Relaxed structures: Pm-3n Mo3Ga(100) on Pnma NiSi(001)

2 cells of Mo3Ga(100) on 3 of NiSi(001), with [010] along [100]; the film is strained by +3.5% and +1.2% in the plane and −0.9% along its normal. The learned potential PET-MAD placed the film on the substrate, for up to three pairs of terminations. DFT then relaxed up to 6 Å on each side of the interface, with the rest of the substrate held and the rest of the film rigid, and the same atoms of each slab alone.

The interface (10 Ga, 30 Mo, 30 Ni and 30 Si atoms), relaxed in r2SCAN+rVV10:
100
Lattice="0 5.109 0 -9.9855 0 0 0 0 38.4" pbc="T T F"
Si -7.488 0.936 6.898
Si -4.159 0.936 6.898
Si -0.831 0.936 6.898
Ni -9.154 2.421 7.315
Ni -5.825 2.421 7.315
Ni -2.497 2.421 7.315
Ni -9.153 5.022 7.977
Ni -5.824 5.022 7.977
Ni -2.496 5.022 7.977
Si -7.489 3.463 8.453
Si -4.161 3.463 8.453
Si -0.832 3.463 8.453
Si -9.153 1.612 9.47
Si -5.825 1.612 9.47
Si -2.496 1.612 9.47
Ni -7.489 0.024 10.025
Ni -4.161 0.024 10.025
Ni -0.832 0.024 10.025
Ni -7.489 2.599 10.685
Ni -4.161 2.599 10.685
Ni -0.832 2.599 10.685
Si -9.153 4.193 11.282
Si -5.824 4.193 11.282
Si -2.496 4.193 11.282
Si -7.489 0.914 12.197
Si -4.161 0.914 12.197
Si -0.832 0.914 12.197
Ni -9.153 2.513 12.785
Ni -5.825 2.513 12.785
Ni -2.496 2.513 12.785
Ni -9.153 5.068 13.468
Ni -5.825 5.068 13.468
Ni -2.496 5.068 13.468
Si -7.489 3.469 14.057
Si -4.161 3.469 14.057
Si -0.832 3.469 14.057
Si -9.153 1.637 14.962
Si -5.862 1.631 15.002
Si -2.46 1.632 15.002
Ni -4.161 0.056 15.539
Ni -7.528 0.017 15.624
Ni -0.794 0.017 15.624
Ni -4.161 2.617 16.191
Ni -7.548 2.57 16.254
Ni -0.774 2.57 16.254
Si -5.826 4.181 16.82
Si -2.496 4.181 16.82
Si -9.153 4.161 16.99
Si -4.161 1.031 17.724
Si -7.424 0.907 17.858
Si -0.898 0.907 17.858
Ni -5.876 2.508 18.277
Ni -2.446 2.508 18.277
Ni -9.154 2.506 18.608
Ni -5.555 4.979 18.987
Ni -2.767 4.978 18.987
Ni -9.153 0.037 19.052
Si -4.161 3.25 19.619
Si -7.476 3.74 19.644
Si -0.845 3.74 19.643
Mo -6.996 1.27 20.494
Mo -1.326 1.27 20.494
Mo -9.154 2.499 21.654
Mo -9.154 5.064 21.745
Mo -4.161 5.073 21.686
Mo -4.161 2.434 21.922
Ga -6.578 3.762 21.883
Ga -1.744 3.762 21.882
Mo -6.657 1.198 22.952
Mo -1.665 1.198 22.952
Ga -4.161 1.126 24.239
Ga -9.154 1.216 24.168
Mo -5.398 3.733 24.224
Mo -2.924 3.733 24.224
Mo -7.926 3.755 24.21
Mo -0.396 3.755 24.21
Mo -6.665 1.193 25.404
Mo -1.657 1.193 25.404
Mo -9.154 2.475 26.633
Mo -4.161 2.475 26.633
Ga -6.658 3.748 26.632
Ga -1.665 3.748 26.632
Mo -9.155 5.022 26.634
Mo -4.162 5.022 26.634
Mo -6.657 1.194 27.869
Mo -1.664 1.194 27.869
Ga -9.153 1.194 28.971
Ga -4.16 1.194 28.971
Mo -7.901 3.749 29.069
Mo -5.413 3.75 29.066
Mo -2.909 3.749 29.069
Mo -0.42 3.75 29.066
Mo -6.655 1.191 30.39
Mo -1.662 1.191 30.39
Mo -9.15 2.499 31.217
Mo -4.157 2.499 31.217
Mo -9.146 5 31.219
Mo -4.153 5 31.219
Ga -6.652 3.746 31.558
Ga -1.659 3.746 31.558

The strained slab of Pm-3n Mo3Ga(100) alone (10 Ga and 30 Mo atoms), relaxed in r2SCAN+rVV10:
40
Lattice="0 5.109 0 -9.9855 0 0 0 0 24" pbc="T T F"
Mo -7.032 1.161 6.596
Mo -1.287 1.16 6.594
Ga -6.631 3.715 7.489
Ga -1.696 3.715 7.489
Mo -9.155 2.432 7.698
Mo -9.156 4.997 7.697
Mo -4.164 2.443 7.785
Mo -4.164 4.987 7.784
Mo -6.638 1.161 8.855
Mo -1.688 1.16 8.854
Ga -9.156 1.16 10.099
Ga -4.163 1.16 10.139
Mo -7.902 3.715 10.072
Mo -5.418 3.715 10.058
Mo -2.909 3.715 10.058
Mo -0.424 3.715 10.071
Mo -6.679 1.16 11.337
Mo -1.647 1.16 11.336
Mo -9.156 2.442 12.519
Mo -4.163 2.442 12.519
Ga -6.66 3.715 12.518
Ga -1.667 3.715 12.518
Mo -9.157 4.989 12.52
Mo -4.164 4.989 12.52
Mo -6.658 1.161 13.755
Mo -1.666 1.161 13.755
Ga -9.155 1.161 14.857
Ga -4.162 1.161 14.857
Mo -7.903 3.716 14.955
Mo -5.415 3.716 14.952
Mo -2.911 3.716 14.955
Mo -0.422 3.716 14.952
Mo -6.657 1.158 16.276
Mo -1.664 1.158 16.276
Mo -9.152 2.466 17.102
Mo -4.159 2.466 17.102
Mo -9.148 4.966 17.105
Mo -4.155 4.966 17.105
Ga -6.654 3.713 17.444
Ga -1.661 3.713 17.444

The interface (10 Ga, 30 Mo, 30 Ni and 30 Si atoms), relaxed in r2SCAN+rVV10:
100
Lattice="0 5.109 0 -9.9855 0 0 0 0 38.4" pbc="T T F"
Si -7.488 0.936 6.797
Si -4.159 0.936 6.797
Si -0.831 0.936 6.797
Ni -9.154 2.421 7.214
Ni -5.825 2.421 7.214
Ni -2.497 2.421 7.214
Ni -9.153 5.022 7.876
Ni -5.824 5.022 7.876
Ni -2.496 5.022 7.876
Si -7.489 3.463 8.351
Si -4.161 3.463 8.351
Si -0.832 3.463 8.351
Si -9.153 1.612 9.369
Si -5.825 1.612 9.369
Si -2.496 1.612 9.369
Ni -7.489 0.024 9.924
Ni -4.161 0.024 9.924
Ni -0.832 0.024 9.924
Ni -7.489 2.599 10.584
Ni -4.161 2.599 10.584
Ni -0.832 2.599 10.584
Si -9.153 4.193 11.181
Si -5.824 4.193 11.181
Si -2.496 4.193 11.181
Si -7.489 0.914 12.096
Si -4.161 0.914 12.096
Si -0.832 0.914 12.096
Ni -9.153 2.513 12.684
Ni -5.825 2.513 12.684
Ni -2.496 2.513 12.684
Ni -9.153 5.068 13.367
Ni -5.825 5.068 13.367
Ni -2.496 5.068 13.367
Si -7.489 3.469 13.955
Si -4.161 3.469 13.955
Si -0.832 3.469 13.955
Si -9.138 1.644 14.889
Si -5.825 1.631 14.861
Si -2.511 1.644 14.89
Ni -7.486 0.035 15.478
Ni -4.164 0.035 15.478
Ni -0.832 0.046 15.482
Ni -7.439 2.578 16.145
Ni -4.211 2.578 16.146
Ni -0.832 2.625 16.142
Si -9.129 4.188 16.742
Si -2.521 4.188 16.742
Si -5.825 4.179 16.77
Si -0.832 0.981 17.642
Si -7.488 0.867 17.698
Si -4.162 0.87 17.698
Ni -8.948 2.474 18.192
Ni -2.697 2.474 18.189
Ni -5.828 2.538 18.375
Ni -5.824 0.013 18.883
Si -0.831 3.259 18.959
Ni -9.315 5.085 18.98
Ni -2.336 5.084 18.98
Si -7.604 3.737 19.497
Si -4.046 3.733 19.495
Mo -7.084 1.571 20.746
Mo -4.569 1.572 20.746
Mo -9.613 1.986 20.893
Mo -2.039 1.986 20.892
Ga -0.833 4.595 20.987
Ga -5.825 4.194 21.091
Mo -8.343 4.416 21.882
Mo -3.308 4.417 21.882
Ga -8.312 1.858 23.233
Ga -3.34 1.859 23.233
Mo -5.826 0.54 23.268
Mo -0.833 0.639 23.29
Mo -5.826 3.027 23.311
Mo -0.833 3.151 23.29
Mo -8.338 4.402 24.407
Mo -3.313 4.402 24.406
Mo -9.577 1.849 25.667
Mo -7.07 1.849 25.667
Mo -4.584 1.849 25.667
Mo -2.077 1.849 25.667
Ga -5.825 4.402 25.668
Ga -0.832 4.402 25.668
Mo -8.322 4.413 26.88
Mo -3.329 4.413 26.88
Mo -5.825 0.574 28.076
Mo -0.832 0.574 28.076
Ga -8.32 1.841 28.064
Ga -3.327 1.841 28.064
Mo -5.825 3.11 28.096
Mo -0.832 3.11 28.096
Mo -8.322 4.391 29.405
Mo -3.329 4.391 29.405
Mo -9.576 1.863 30.429
Mo -7.064 1.862 30.426
Mo -4.583 1.863 30.429
Mo -2.071 1.862 30.426
Ga -5.825 4.396 30.579
Ga -0.833 4.396 30.579
Mo -8.311 3.747 31.67
Mo -3.318 3.747 31.67

The strained slab of Pm-3n Mo3Ga(100) alone (10 Ga and 30 Mo atoms), relaxed in r2SCAN+rVV10:
40
Lattice="0 5.109 0 -9.9855 0 0 0 0 24" pbc="T T F"
Ga -5.826 4.397 6.519
Ga -0.833 4.397 6.519
Mo -9.617 1.844 6.808
Mo -7.028 1.836 6.808
Mo -4.624 1.844 6.808
Mo -2.036 1.836 6.808
Mo -8.322 4.36 7.679
Mo -3.33 4.36 7.679
Mo -5.826 0.558 9.038
Mo -0.833 0.558 9.038
Mo -5.826 3.124 9.037
Mo -0.833 3.124 9.037
Ga -8.322 1.852 9.092
Ga -3.33 1.852 9.092
Mo -8.322 4.416 10.203
Mo -3.329 4.416 10.203
Mo -9.576 1.842 11.463
Mo -7.069 1.842 11.464
Mo -4.584 1.842 11.463
Mo -2.077 1.842 11.464
Ga -5.825 4.396 11.464
Ga -0.832 4.396 11.464
Mo -8.322 4.406 12.677
Mo -3.329 4.406 12.677
Mo -5.825 0.567 13.873
Mo -0.832 0.567 13.873
Ga -8.32 1.835 13.861
Ga -3.327 1.835 13.861
Mo -5.825 3.103 13.893
Mo -0.832 3.103 13.893
Mo -8.321 4.384 15.202
Mo -3.329 4.384 15.202
Mo -9.575 1.857 16.225
Mo -7.064 1.855 16.223
Mo -4.583 1.857 16.225
Mo -2.071 1.855 16.223
Ga -5.825 4.39 16.376
Ga -0.832 4.39 16.376
Mo -8.31 3.74 17.467
Mo -3.318 3.74 17.467
